Relaxed structures from a DFT study of Al substituting for Si at the Σ11 (113)[1-10] symmetric tilt grain boundary in fluorite CoSi2

They can include metastable forms and reference structures, such as a clean host or a free molecule. Learned potentials proposed many of the starting structures, and made any amorphous part.

A slab (1 Al, 60 Co and 119 Si atoms, net moment 0.3 μB), relaxed in r2SCAN with the first 26 atoms held:
180
Lattice="9.3966 6.233 0 -5.638 6.233 0 0 0 36.9" pbc="T T F"
Si 1.898 6.158 16.86
Si 3.777 12.391 16.86
Si -1.894 6.297 16.988
Si 5.623 6.297 16.988
Co -0.006 2.196 17.152
Co 1.874 8.429 17.152
Si -3.769 4.502 17.34
Si 3.748 4.502 17.34
Si -0.004 4.662 17.339
Si 1.875 10.895 17.339
Co -3.834 6.801 18.39
Co 3.683 6.801 18.39
Co 0.057 6.857 18.439
Co 7.574 6.857 18.439
Si -1.757 2.994 18.504
Si 1.75 2.966 18.503
Si 0.123 9.226 18.504
Si 3.63 9.199 18.503
Si -3.775 4.689 19.567
Si 3.742 4.689 19.567
Si 0.009 4.753 19.599
Si 1.889 10.986 19.599
Si -1.894 6.41 19.857
Si 5.624 6.41 19.857
Si 0.006 0.122 19.954
Si 1.886 6.355 19.954
Si -0.045 3.308 6.503
Si 1.834 9.541 6.502
Co 0.043 5.592 6.836
Co 7.561 5.593 6.836
Si 0.108 7.9 7.226
Si 7.625 7.9 7.226
Si 1.733 1.738 7.258
Si 3.613 7.971 7.258
Si -1.783 6.137 7.972
Si 5.734 6.137 7.972
Si -5.604 6.227 7.971
Si 1.913 6.227 7.971
Co -1.922 8.365 8.243
Co 5.595 8.365 8.243
Co -0.018 2.237 8.615
Co 1.861 8.47 8.615
Si -3.781 4.382 8.699
Si 3.736 4.382 8.699
Si 0.026 4.477 8.771
Si 1.905 10.71 8.771
Si -1.976 2.722 9.588
Si 1.93 2.734 9.624
Si -0.096 8.955 9.588
Si 3.81 8.967 9.623
Co -1.923 5.003 9.905
Co 1.917 5.003 9.946
Co 5.594 5.003 9.905
Co 3.797 11.236 9.946
Si -1.897 7.275 10.334
Si 5.621 7.275 10.334
Si -0.006 0.995 10.457
Si 1.873 7.229 10.457
Si -0.017 5.571 11.12
Si 7.501 5.571 11.12
Si -3.75 5.572 11.176
Si 3.768 5.572 11.176
Co 1.9 1.593 11.616
Co -0.039 7.818 11.599
Co 3.779 7.826 11.616
Co 7.478 7.818 11.598
Si -1.896 3.873 11.955
Si 1.89 3.88 11.966
Si 5.621 3.873 11.955
Si 3.769 10.113 11.966
Si -0.014 2.16 12.794
Si -1.883 8.397 12.834
Si 1.866 8.393 12.794
Si 5.634 8.397 12.834
Co -0.008 4.467 13.11
Co 1.871 10.699 13.11
Co -3.758 4.452 13.177
Co 3.759 4.452 13.177
Si -3.767 6.714 13.621
Si 0 6.715 13.613
Si 3.751 6.714 13.621
Si 7.517 6.715 13.613
Si -1.875 5.024 14.346
Si 1.865 5.026 14.338
Si 5.642 5.024 14.346
Si 3.744 11.259 14.338
Co -0.007 1.048 14.874
Co -1.88 7.261 14.885
Co 1.873 7.281 14.874
Co 5.638 7.261 14.885
Si 3.762 3.315 15.136
Si -0.011 3.357 15.059
Si 5.642 9.548 15.136
Si 1.868 9.59 15.059
Si 1.945 1.595 16.057
Si 3.825 7.828 16.057
Si -0.081 7.85 16.075
Si 7.436 7.85 16.075
Co -1.856 3.929 16.399
Co 1.845 3.88 16.38
Co 5.661 3.929 16.399
Co 3.724 10.113 16.38
Co 1.869 4.016 20.517
Co -1.876 4.078 20.497
Co 5.641 4.078 20.498
Co 3.748 10.249 20.517
Si 1.88 1.738 20.761
Si -0.006 8 20.758
Si 3.757 7.971 20.76
Si 7.513 8 20.757
Si -0.013 3.452 21.744
Si 3.764 3.461 21.747
Si 1.865 9.688 21.747
Si 5.644 9.691 21.741
Co -1.881 7.417 21.934
Co 5.637 7.414 21.927
Co -0.002 1.179 21.95
Co 1.875 7.414 21.951
Si -1.887 5.172 22.517
Si 1.878 5.164 22.509
Si 5.629 5.171 22.52
Si 3.754 11.396 22.51
Si -3.757 6.85 23.209
Si -0.006 6.864 23.226
Si 3.761 6.85 23.2
Si 7.511 6.86 23.216
Co -3.764 4.591 23.717
Co -0.001 4.601 23.699
Co 3.754 4.598 23.726
Co 1.873 10.834 23.709
Si -0.006 2.301 24.014
Si -1.887 8.526 24.031
Si 1.869 8.534 24.015
Si 5.628 8.521 24.026
Si -1.874 4.024 24.882
Si 1.87 4.013 24.886
Si 5.639 4.035 24.901
Si 3.749 10.246 24.881
Co 1.852 1.71 25.232
Co 3.726 7.937 25.219
Co 0.013 7.985 25.248
Co 7.529 7.97 25.232
Si -3.769 5.706 25.699
Si 0.027 5.733 25.664
Si 3.744 5.705 25.717
Si 7.541 5.727 25.681
Si -1.882 7.406 26.417
Si 5.633 7.409 26.418
Si -0.022 1.174 26.499
Si 1.862 7.403 26.501
Co 1.828 5.131 26.937
Co -1.818 5.173 26.893
Co 5.692 5.176 26.933
Co 3.723 11.371 26.933
Si 1.819 2.83 27.179
Si -1.871 2.873 27.222
Si 0.013 9.111 27.248
Si 3.71 9.069 27.159
Si -3.684 4.618 28.003
Si 3.809 4.625 28.024
Si -0.068 4.552 28.163
Si 1.82 10.785 28.155
Co 5.587 8.616 28.327
Co -1.926 8.575 28.356
Co -0.045 2.304 28.57
Co 1.878 8.536 28.568
Si 0.014 0.069 28.922
Si -1.879 6.318 28.919
Si 1.798 6.283 28.938
Si 5.635 6.345 28.956
Co 1.92 3.962 29.211
Co 3.79 10.216 29.213
Si -0.08 7.97 29.535
Si 7.394 8.038 29.567
Si 1.901 1.697 29.653
Si 3.828 7.975 29.681
Co -3.764 5.683 29.963
Co 3.695 5.77 29.958
Si 5.799 9.729 30.417
Al 3.995 3.521 30.494

A slab (1 Al, 60 Co and 119 Si atoms, net moment 1.2 μB), relaxed in r2SCAN with the first 26 atoms held:
180
Lattice="9.3966 6.233 0 -5.638 6.233 0 0 0 36.9" pbc="T T F"
Si 1.898 6.158 16.86
Si 3.777 12.391 16.86
Si -1.894 6.297 16.988
Si 5.623 6.297 16.988
Co -0.006 2.196 17.152
Co 1.874 8.429 17.152
Si -3.769 4.502 17.34
Si 3.748 4.502 17.34
Si -0.004 4.662 17.339
Si 1.875 10.895 17.339
Co -3.834 6.801 18.39
Co 3.683 6.801 18.39
Co 0.057 6.857 18.439
Co 7.574 6.857 18.439
Si -1.757 2.994 18.504
Si 1.75 2.966 18.503
Si 0.123 9.226 18.504
Si 3.63 9.199 18.503
Si -3.775 4.689 19.567
Si 3.742 4.689 19.567
Si 0.009 4.753 19.599
Si 1.889 10.986 19.599
Si -1.894 6.41 19.857
Si 5.624 6.41 19.857
Si 0.006 0.122 19.954
Si 1.886 6.355 19.954
Si -0.454 3.696 6.535
Si 2.004 9.579 6.477
Co 7.598 5.618 6.818
Co -0.256 5.856 7
Si 0.225 8.086 7.095
Si 7.501 7.897 7.194
Si 1.892 1.683 7.301
Si 3.655 7.931 7.305
Si -2.173 5.93 8
Si 1.809 6.247 7.959
Si 5.746 6.155 7.985
Si 3.748 12.431 8.009
Co -1.782 8.144 8.182
Co 0.037 2.251 8.302
Co 5.606 8.384 8.323
Al 3.753 4.358 8.52
Co 1.903 8.5 8.604
Si -3.807 4.373 8.767
Si -0.038 4.506 8.815
Si 1.912 10.725 8.766
Si -1.896 2.709 9.576
Si 1.948 2.723 9.568
Si -0.067 8.944 9.58
Si 3.807 8.98 9.66
Co 1.883 4.989 9.903
Co 5.62 4.994 9.916
Co -1.929 4.953 10.04
Co 3.775 11.281 9.969
Si 0.002 1.083 10.36
Si -1.884 7.24 10.351
Si 1.882 7.235 10.432
Si 5.633 7.268 10.357
Si -0.007 5.56 11.141
Si 3.755 5.56 11.135
Si 7.499 5.575 11.134
Si -3.776 5.579 11.206
Co 1.887 1.614 11.576
Co -0.03 7.807 11.599
Co 3.782 7.817 11.63
Co 7.511 7.815 11.584
Si 1.888 3.893 11.944
Si 5.617 3.866 11.947
Si -1.891 3.843 12.02
Si 3.768 10.109 11.982
Si 0.001 2.159 12.79
Si -1.889 8.394 12.812
Si 1.868 8.388 12.794
Si 5.647 8.391 12.826
Co 0.006 4.463 13.131
Co 1.867 10.692 13.115
Co -3.766 4.45 13.198
Co 3.755 4.453 13.164
Si -3.766 6.726 13.599
Si 0.001 6.715 13.618
Si 3.752 6.709 13.623
Si 7.521 6.714 13.603
Si 1.874 5.026 14.341
Si 5.639 5.022 14.342
Si 3.738 11.26 14.343
Si -1.873 5.028 14.355
Co -0.004 1.046 14.873
Co -1.881 7.267 14.879
Co 1.872 7.279 14.876
Co 5.642 7.259 14.882
Si 3.76 3.317 15.128
Si -0.008 3.351 15.065
Si 5.641 9.54 15.146
Si 1.865 9.587 15.062
Si 1.945 1.594 16.055
Si 3.826 7.827 16.055
Si 7.438 7.846 16.076
Si -0.083 7.851 16.074
Co -1.856 3.927 16.402
Co 1.846 3.879 16.382
Co 5.66 3.929 16.398
Co 3.724 10.112 16.383
Co 1.869 4.016 20.518
Co -1.876 4.078 20.499
Co 5.641 4.078 20.499
Co 3.748 10.249 20.518
Si 1.879 1.738 20.759
Si -0.006 7.999 20.758
Si 3.758 7.971 20.759
Si 7.511 8 20.758
Si -0.013 3.453 21.746
Si 3.764 3.459 21.745
Si 1.866 9.686 21.746
Si 5.643 9.692 21.744
Co -0.004 1.18 21.949
Co -1.881 7.415 21.93
Co 1.876 7.413 21.95
Co 5.636 7.415 21.931
Si -1.888 5.171 22.521
Si 1.877 5.164 22.51
Si 5.63 5.171 22.52
Si 3.756 11.397 22.509
Si -3.757 6.849 23.203
Si 3.76 6.849 23.203
Si -0.006 6.862 23.221
Si 7.511 6.861 23.221
Co -3.765 4.593 23.724
Co -0.001 4.602 23.704
Co 3.752 4.593 23.724
Co 1.878 10.835 23.704
Si -0.01 2.302 24.013
Si -1.891 8.521 24.03
Si 1.869 8.535 24.013
Si 5.626 8.521 24.03
Si -1.874 4.028 24.89
Si 1.869 4.009 24.887
Si 5.643 4.027 24.89
Si 3.748 10.242 24.887
Co 1.844 1.705 25.224
Co 3.723 7.938 25.225
Co 0.012 7.976 25.238
Co 7.529 7.976 25.238
Si -3.77 5.705 25.711
Si 0.033 5.728 25.675
Si 3.747 5.705 25.711
Si 7.55 5.728 25.675
Si -1.886 7.408 26.418
Si 5.631 7.407 26.418
Si -0.024 1.167 26.505
Si 1.855 7.4 26.505
Co 1.842 5.125 26.947
Co -1.815 5.177 26.904
Co 5.702 5.177 26.904
Co 3.721 11.358 26.946
Si 1.808 2.824 27.175
Si -1.876 2.875 27.232
Si 0.004 9.108 27.232
Si 3.688 9.057 27.176
Si -3.681 4.613 28.012
Si 3.836 4.612 28.012
Si -0.068 4.551 28.167
Si 1.812 10.784 28.167
Co -1.944 8.599 28.337
Co 5.573 8.599 28.337
Co -0.043 2.299 28.575
Co 1.837 8.532 28.575
Si 0.01 0.061 28.933
Si -1.862 6.331 28.938
Si 1.89 6.293 28.933
Si 5.656 6.331 28.938
Co 1.912 3.967 29.229
Co 3.792 10.2 29.23
Si -0.124 8.047 29.569
Si 7.393 8.047 29.569
Si 1.911 1.695 29.65
Si 3.791 7.927 29.65
Co -3.762 5.688 29.964
Co 3.756 5.687 29.964
Si 3.922 3.504 30.415
Si 5.802 9.738 30.415

A slab (60 Co and 120 Si atoms, net moment 1.2 μB), relaxed in r2SCAN with the first 26 atoms held:
180
Lattice="9.3966 6.233 0 -5.638 6.233 0 0 0 36.9" pbc="T T F"
Si 1.898 6.158 16.86
Si 3.777 12.391 16.86
Si -1.894 6.297 16.988
Si 5.623 6.297 16.988
Co -0.006 2.196 17.152
Co 1.874 8.429 17.152
Si -3.769 4.502 17.34
Si 3.748 4.502 17.34
Si -0.004 4.662 17.339
Si 1.875 10.895 17.339
Co -3.834 6.801 18.39
Co 3.683 6.801 18.39
Co 0.057 6.857 18.439
Co 7.574 6.857 18.439
Si -1.757 2.994 18.504
Si 1.75 2.966 18.503
Si 0.123 9.226 18.504
Si 3.63 9.199 18.503
Si -3.775 4.689 19.567
Si 3.742 4.689 19.567
Si 0.009 4.753 19.599
Si 1.889 10.986 19.599
Si -1.894 6.41 19.857
Si 5.624 6.41 19.857
Si 0.006 0.122 19.954
Si 1.886 6.355 19.954
Si -0.432 3.677 6.532
Si 1.986 9.583 6.478
Co 7.56 5.616 6.835
Co -0.216 5.839 6.982
Si 0.224 8.077 7.105
Si 7.51 7.896 7.214
Si 1.871 1.609 7.319
Si 3.64 7.935 7.293
Si 1.847 6.257 7.94
Si -2.115 5.978 8.018
Si 5.701 6.15 7.97
Si 3.736 12.434 7.996
Co -1.806 8.256 8.191
Co 0.037 2.264 8.322
Co 5.599 8.39 8.316
Co 1.892 8.51 8.614
Si 3.762 4.307 8.683
Si -3.795 4.392 8.77
Si -0.015 4.517 8.812
Si 1.887 10.731 8.776
Si -1.9 2.717 9.579
Si 1.935 2.721 9.573
Si -0.055 8.941 9.604
Si 3.804 8.984 9.657
Co 1.937 4.98 9.88
Co 5.57 4.992 9.907
Co -1.916 4.969 10.029
Co 3.767 11.281 9.961
Si -0.005 1.078 10.365
Si 1.885 7.232 10.433
Si -1.88 7.254 10.351
Si 5.627 7.272 10.351
Si 0.013 5.561 11.133
Si 7.484 5.572 11.127
Si -3.777 5.577 11.197
Si 3.754 5.577 11.171
Co 1.887 1.613 11.574
Co -0.025 7.804 11.604
Co 3.78 7.824 11.63
Co 7.503 7.813 11.582
Si 1.889 3.89 11.944
Si -1.893 3.847 12.01
Si 5.619 3.866 11.955
Si 3.766 10.116 11.978
Si -0.003 2.158 12.786
Si -1.887 8.389 12.817
Si 1.87 8.39 12.797
Si 5.646 8.393 12.826
Co 0.007 4.464 13.123
Co 1.866 10.696 13.114
Co 3.754 4.449 13.167
Co -3.766 4.451 13.194
Si -3.766 6.726 13.598
Si 0 6.714 13.622
Si 3.753 6.712 13.626
Si 7.52 6.717 13.604
Si 1.873 5.027 14.342
Si 5.639 5.024 14.345
Si 3.738 11.262 14.342
Si -1.872 5.028 14.35
Co -0.003 1.048 14.871
Co -1.883 7.265 14.882
Co 1.873 7.279 14.877
Co 5.642 7.26 14.883
Si 3.76 3.315 15.13
Si -0.008 3.353 15.062
Si 5.641 9.543 15.144
Si 1.866 9.588 15.062
Si 1.945 1.594 16.057
Si 3.827 7.828 16.057
Si 7.438 7.848 16.076
Si -0.083 7.851 16.074
Co -1.856 3.929 16.4
Co 1.845 3.879 16.383
Co 5.66 3.929 16.398
Co 3.724 10.113 16.382
Co 1.869 4.016 20.518
Co -1.876 4.078 20.499
Co 5.641 4.078 20.499
Co 3.748 10.249 20.518
Si 1.879 1.738 20.759
Si -0.006 8 20.758
Si 3.758 7.971 20.76
Si 7.512 7.999 20.758
Si -0.013 3.453 21.746
Si 3.764 3.459 21.745
Si 1.866 9.686 21.746
Si 5.643 9.692 21.744
Co -0.003 1.18 21.95
Co -1.881 7.415 21.93
Co 1.876 7.413 21.95
Co 5.636 7.415 21.931
Si -1.888 5.171 22.521
Si 1.877 5.163 22.509
Si 5.63 5.171 22.52
Si 3.756 11.397 22.509
Si -3.757 6.849 23.203
Si 3.76 6.849 23.203
Si -0.006 6.861 23.221
Si 7.511 6.861 23.221
Co -3.765 4.593 23.724
Co -0.001 4.602 23.704
Co 3.752 4.593 23.724
Co 1.878 10.835 23.704
Si -0.01 2.302 24.013
Si -1.891 8.521 24.03
Si 1.87 8.535 24.013
Si 5.626 8.521 24.03
Si -1.874 4.028 24.89
Si 1.869 4.009 24.887
Si 5.643 4.027 24.89
Si 3.748 10.242 24.887
Co 1.844 1.705 25.224
Co 3.723 7.938 25.225
Co 0.012 7.976 25.238
Co 7.529 7.976 25.238
Si -3.77 5.705 25.711
Si 0.033 5.728 25.675
Si 3.747 5.705 25.711
Si 7.55 5.729 25.675
Si -1.886 7.408 26.418
Si 5.632 7.407 26.418
Si -0.024 1.167 26.505
Si 1.855 7.4 26.505
Co 1.842 5.126 26.946
Co -1.815 5.177 26.904
Co 5.702 5.177 26.904
Co 3.721 11.359 26.946
Si 1.808 2.824 27.175
Si -1.876 2.875 27.232
Si 0.004 9.108 27.232
Si 3.688 9.057 27.176
Si -3.681 4.613 28.012
Si 3.836 4.613 28.012
Si -0.068 4.551 28.167
Si 1.812 10.784 28.167
Co -1.944 8.599 28.337
Co 5.573 8.599 28.337
Co -0.043 2.299 28.575
Co 1.837 8.532 28.575
Si 0.011 0.06 28.933
Si -1.862 6.331 28.938
Si 1.89 6.294 28.933
Si 5.655 6.331 28.938
Co 1.912 3.967 29.229
Co 3.792 10.2 29.229
Si 3.79 7.928 29.65
Si -0.124 8.046 29.569
Si 7.393 8.047 29.569
Si 1.911 1.695 29.65
Co -3.762 5.688 29.964
Co 3.756 5.687 29.964
Si 3.922 3.505 30.415
Si 5.802 9.738 30.415

A slab (1 Al, 60 Co and 119 Si atoms, net moment 1.2 μB), relaxed in r2SCAN with the first 26 atoms held:
180
Lattice="9.3966 6.233 0 -5.638 6.233 0 0 0 36.9" pbc="T T F"
Si 1.898 6.158 16.86
Si 3.777 12.391 16.86
Si -1.894 6.297 16.988
Si 5.623 6.297 16.988
Co -0.006 2.196 17.152
Co 1.874 8.429 17.152
Si -3.769 4.502 17.34
Si 3.748 4.502 17.34
Si -0.004 4.662 17.339
Si 1.875 10.895 17.339
Co -3.834 6.801 18.39
Co 3.683 6.801 18.39
Co 0.057 6.857 18.439
Co 7.574 6.857 18.439
Si -1.757 2.994 18.504
Si 1.75 2.966 18.503
Si 0.123 9.226 18.504
Si 3.63 9.199 18.503
Si -3.775 4.689 19.567
Si 3.742 4.689 19.567
Si 0.009 4.753 19.599
Si 1.889 10.986 19.599
Si -1.894 6.41 19.857
Si 5.624 6.41 19.857
Si 0.006 0.122 19.954
Si 1.886 6.355 19.954
Si -0.071 3.308 6.506
Si 1.885 9.512 6.492
Co 0.045 5.594 6.84
Co 7.696 5.559 6.772
Si 1.744 1.754 7.248
Si 0.128 7.906 7.228
Si 7.609 7.865 7.223
Si 3.646 7.988 7.27
Al 5.64 6.129 7.818
Si -1.783 6.127 7.975
Si -5.58 6.232 7.99
Si 1.911 6.233 7.99
Co -1.916 8.352 8.234
Co 5.619 8.44 8.267
Co -0.013 2.232 8.603
Co 1.877 8.467 8.626
Si -3.773 4.421 8.707
Si 3.74 4.36 8.725
Si 1.897 10.731 8.729
Si 0.024 4.474 8.773
Si -1.961 2.727 9.598
Si 1.932 2.725 9.619
Si -0.09 8.945 9.583
Si 3.823 8.979 9.628
Co -1.91 5.012 9.92
Co 1.915 4.993 9.946
Co 5.595 4.986 9.905
Co 3.789 11.246 9.949
Si -1.893 7.278 10.335
Si 5.624 7.271 10.311
Si -0.011 1.006 10.459
Si 1.876 7.219 10.461
Si -0.008 5.57 11.128
Si 7.491 5.575 11.108
Si -3.751 5.572 11.176
Si 3.772 5.573 11.174
Co 1.901 1.593 11.616
Co -0.035 7.819 11.6
Co 3.78 7.826 11.616
Co 7.476 7.819 11.605
Si -1.896 3.872 11.96
Si 1.891 3.878 11.97
Si 5.623 3.876 11.95
Si 3.768 10.115 11.967
Si -0.012 2.16 12.795
Si -1.881 8.398 12.833
Si 1.868 8.394 12.794
Si 5.633 8.397 12.831
Co -0.007 4.466 13.114
Co 1.87 10.701 13.106
Co -3.76 4.454 13.177
Co 3.761 4.454 13.175
Si -3.765 6.715 13.622
Si 0 6.716 13.614
Si 3.751 6.715 13.621
Si 7.516 6.715 13.614
Si -1.876 5.024 14.347
Si 1.867 5.026 14.339
Si 5.642 5.025 14.345
Si 3.743 11.259 14.338
Co -0.006 1.047 14.875
Co -1.879 7.261 14.885
Co 1.873 7.282 14.874
Co 5.637 7.262 14.885
Si 3.763 3.316 15.134
Si -0.01 3.356 15.061
Si 5.641 9.548 15.135
Si 1.868 9.592 15.057
Si 1.946 1.595 16.057
Si 3.825 7.829 16.057
Si -0.081 7.851 16.075
Si 7.436 7.85 16.075
Co -1.856 3.929 16.4
Co 1.845 3.879 16.381
Co 5.661 3.929 16.399
Co 3.724 10.113 16.38
Co 1.869 4.016 20.518
Co -1.876 4.079 20.499
Co 5.641 4.079 20.499
Co 3.748 10.249 20.517
Si 1.879 1.739 20.761
Si -0.006 8 20.758
Si 3.758 7.971 20.76
Si 7.512 8 20.759
Si -0.013 3.453 21.746
Si 3.764 3.459 21.745
Si 1.866 9.686 21.746
Si 5.644 9.692 21.745
Co -0.004 1.18 21.95
Co -1.881 7.415 21.93
Co 1.876 7.413 21.95
Co 5.636 7.415 21.93
Si -1.888 5.171 22.521
Si 1.877 5.164 22.509
Si 5.63 5.171 22.52
Si 3.756 11.397 22.509
Si -3.757 6.849 23.204
Si 3.76 6.849 23.203
Si -0.007 6.862 23.221
Si 7.511 6.861 23.221
Co -3.765 4.593 23.724
Co -0.001 4.602 23.704
Co 3.752 4.593 23.724
Co 1.878 10.835 23.704
Si -0.01 2.302 24.013
Si -1.891 8.521 24.03
Si 1.869 8.535 24.013
Si 5.626 8.521 24.03
Si -1.874 4.028 24.89
Si 1.869 4.01 24.887
Si 5.643 4.028 24.89
Si 3.748 10.243 24.887
Co 1.843 1.705 25.225
Co 3.723 7.938 25.224
Co 0.012 7.976 25.238
Co 7.529 7.976 25.238
Si -3.77 5.705 25.711
Si 0.033 5.729 25.675
Si 3.747 5.705 25.711
Si 7.55 5.729 25.675
Si -1.886 7.408 26.418
Si 5.631 7.408 26.418
Si -0.024 1.167 26.505
Si 1.855 7.4 26.505
Co 1.841 5.126 26.946
Co -1.815 5.177 26.904
Co 5.702 5.177 26.904
Co 3.721 11.359 26.946
Si 1.808 2.824 27.176
Si -1.876 2.875 27.232
Si 0.004 9.108 27.232
Si 3.688 9.057 27.176
Si -3.681 4.613 28.012
Si 3.836 4.613 28.012
Si -0.068 4.551 28.167
Si 1.812 10.784 28.167
Co -1.944 8.599 28.337
Co 5.573 8.599 28.337
Co -0.043 2.299 28.575
Co 1.837 8.532 28.575
Si 0.01 0.061 28.933
Si -1.862 6.331 28.938
Si 1.89 6.294 28.933
Si 5.655 6.331 28.938
Co 1.913 3.968 29.229
Co 3.792 10.201 29.23
Si -0.124 8.047 29.569
Si 7.393 8.047 29.569
Si 1.911 1.695 29.651
Si 3.79 7.928 29.65
Co -3.761 5.688 29.964
Co 3.756 5.688 29.964
Si 3.922 3.505 30.415
Si 5.802 9.738 30.415

A slab (1 Al, 60 Co and 119 Si atoms, net moment 1.7 μB), relaxed in r2SCAN with the first 26 atoms held:
180
Lattice="9.3966 6.233 0 -5.638 6.233 0 0 0 36.9" pbc="T T F"
Si 1.898 6.158 16.86
Si 3.777 12.391 16.86
Si -1.894 6.297 16.988
Si 5.623 6.297 16.988
Co -0.006 2.196 17.152
Co 1.874 8.429 17.152
Si -3.769 4.502 17.34
Si 3.748 4.502 17.34
Si -0.004 4.662 17.339
Si 1.875 10.895 17.339
Co -3.834 6.801 18.39
Co 3.683 6.801 18.39
Co 0.057 6.857 18.439
Co 7.574 6.857 18.439
Si -1.757 2.994 18.504
Si 1.75 2.966 18.503
Si 0.123 9.226 18.504
Si 3.63 9.199 18.503
Si -3.775 4.689 19.567
Si 3.742 4.689 19.567
Si 0.009 4.753 19.599
Si 1.889 10.986 19.599
Si -1.894 6.41 19.857
Si 5.624 6.41 19.857
Si 0.006 0.122 19.954
Si 1.886 6.355 19.954
Si -0.045 3.308 6.503
Si 1.834 9.541 6.502
Co 0.043 5.592 6.836
Co 7.56 5.592 6.836
Si 0.107 7.9 7.226
Si 7.625 7.9 7.226
Si 1.734 1.738 7.258
Si 3.613 7.971 7.258
Si -1.783 6.137 7.972
Si 5.734 6.137 7.972
Si -5.604 6.227 7.971
Si 1.913 6.227 7.971
Co -1.922 8.365 8.243
Co 5.595 8.365 8.243
Co -0.018 2.236 8.614
Co 1.861 8.469 8.614
Si -3.781 4.382 8.699
Si 3.736 4.382 8.698
Si 0.026 4.477 8.771
Si 1.905 10.71 8.771
Si -1.976 2.722 9.588
Si 1.93 2.734 9.623
Si -0.096 8.956 9.588
Si 3.81 8.967 9.623
Co -1.923 5.003 9.905
Co 1.917 5.003 9.946
Co 5.594 5.003 9.905
Co 3.797 11.236 9.946
Si -1.897 7.275 10.334
Si 5.621 7.275 10.334
Si -0.006 0.995 10.457
Si 1.873 7.229 10.457
Si -0.017 5.571 11.12
Si 7.501 5.571 11.12
Si -3.75 5.572 11.176
Si 3.768 5.572 11.176
Co 1.9 1.593 11.616
Co -0.039 7.818 11.599
Co 3.779 7.826 11.616
Co 7.478 7.818 11.599
Si -1.896 3.873 11.955
Si 1.89 3.88 11.966
Si 5.621 3.873 11.955
Si 3.769 10.113 11.966
Si -0.014 2.16 12.794
Si -1.883 8.397 12.834
Si 1.866 8.393 12.794
Si 5.634 8.397 12.834
Co -0.008 4.467 13.11
Co 1.871 10.7 13.11
Co -3.758 4.452 13.177
Co 3.759 4.452 13.177
Si -3.767 6.714 13.621
Si 0 6.715 13.613
Si 3.751 6.714 13.621
Si 7.517 6.715 13.613
Si -1.876 5.024 14.346
Si 1.865 5.026 14.338
Si 5.642 5.024 14.346
Si 3.744 11.259 14.338
Co -0.007 1.048 14.874
Co -1.88 7.261 14.885
Co 1.873 7.281 14.874
Co 5.638 7.261 14.885
Si 3.762 3.315 15.136
Si -0.011 3.357 15.059
Si 5.642 9.548 15.136
Si 1.868 9.59 15.059
Si 1.945 1.595 16.057
Si 3.825 7.828 16.057
Si -0.081 7.85 16.075
Si 7.436 7.85 16.075
Co -1.856 3.929 16.399
Co 1.845 3.88 16.38
Co 5.661 3.929 16.399
Co 3.724 10.113 16.38
Co 1.869 4.016 20.516
Co -1.877 4.078 20.499
Co 5.641 4.078 20.498
Co 3.749 10.248 20.517
Si 1.879 1.738 20.76
Si -0.007 7.999 20.758
Si 3.758 7.971 20.76
Si 7.512 7.999 20.758
Si -0.013 3.452 21.744
Si 3.763 3.46 21.745
Si 1.866 9.685 21.743
Si 5.644 9.693 21.746
Co -1.882 7.416 21.934
Co 1.876 7.413 21.95
Co 5.636 7.415 21.931
Co -0.002 1.18 21.951
Si -1.89 5.172 22.518
Si 1.876 5.163 22.508
Si 5.629 5.171 22.52
Si 3.759 11.398 22.507
Si 3.759 6.849 23.205
Si -3.758 6.853 23.213
Si -0.007 6.863 23.221
Si 7.513 6.863 23.219
Co -3.765 4.596 23.724
Co -0.003 4.601 23.698
Co 3.749 4.594 23.722
Co 1.881 10.836 23.698
Si -0.002 2.303 24.015
Si -1.894 8.525 24.034
Si 1.867 8.537 24.012
Si 5.627 8.523 24.031
Si -1.875 4.025 24.884
Si 1.867 4.013 24.894
Si 5.641 4.029 24.884
Si 3.749 10.242 24.886
Co 1.848 1.712 25.24
Co 3.72 7.941 25.223
Co 0.008 7.98 25.236
Co 7.536 7.98 25.236
Si -3.769 5.707 25.712
Si 0.016 5.735 25.662
Si 3.743 5.706 25.712
Si 7.573 5.739 25.66
Si -1.883 7.401 26.429
Si 5.633 7.406 26.415
Si -0.019 1.173 26.517
Si 1.852 7.399 26.509
Co 1.783 5.132 26.942
Co -1.818 5.162 26.894
Co 5.752 5.18 26.876
Co 3.724 11.359 26.948
Si 1.827 2.827 27.208
Si -1.878 2.866 27.238
Si 0.008 9.098 27.24
Si 3.687 9.053 27.176
Si -3.682 4.602 28.013
Al 3.851 4.608 28.035
Si -0.091 4.548 28.218
Si 1.81 10.768 28.177
Co 5.566 8.593 28.335
Co -1.941 8.506 28.401
Co -0.058 2.289 28.596
Co 1.857 8.516 28.591
Si 0.006 0.052 28.943
Si 1.909 6.271 28.935
Si 5.633 6.329 28.934
Si -1.867 6.275 28.956
Co 3.788 10.201 29.225
Co 1.898 3.951 29.263
Si 7.376 8.023 29.58
Si -0.097 8.074 29.577
Si 1.887 1.666 29.665
Si 3.805 7.939 29.695
Co -3.77 5.657 29.977
Co 3.739 5.719 30.082
Si 3.895 3.501 30.43
Si 5.788 9.708 30.428
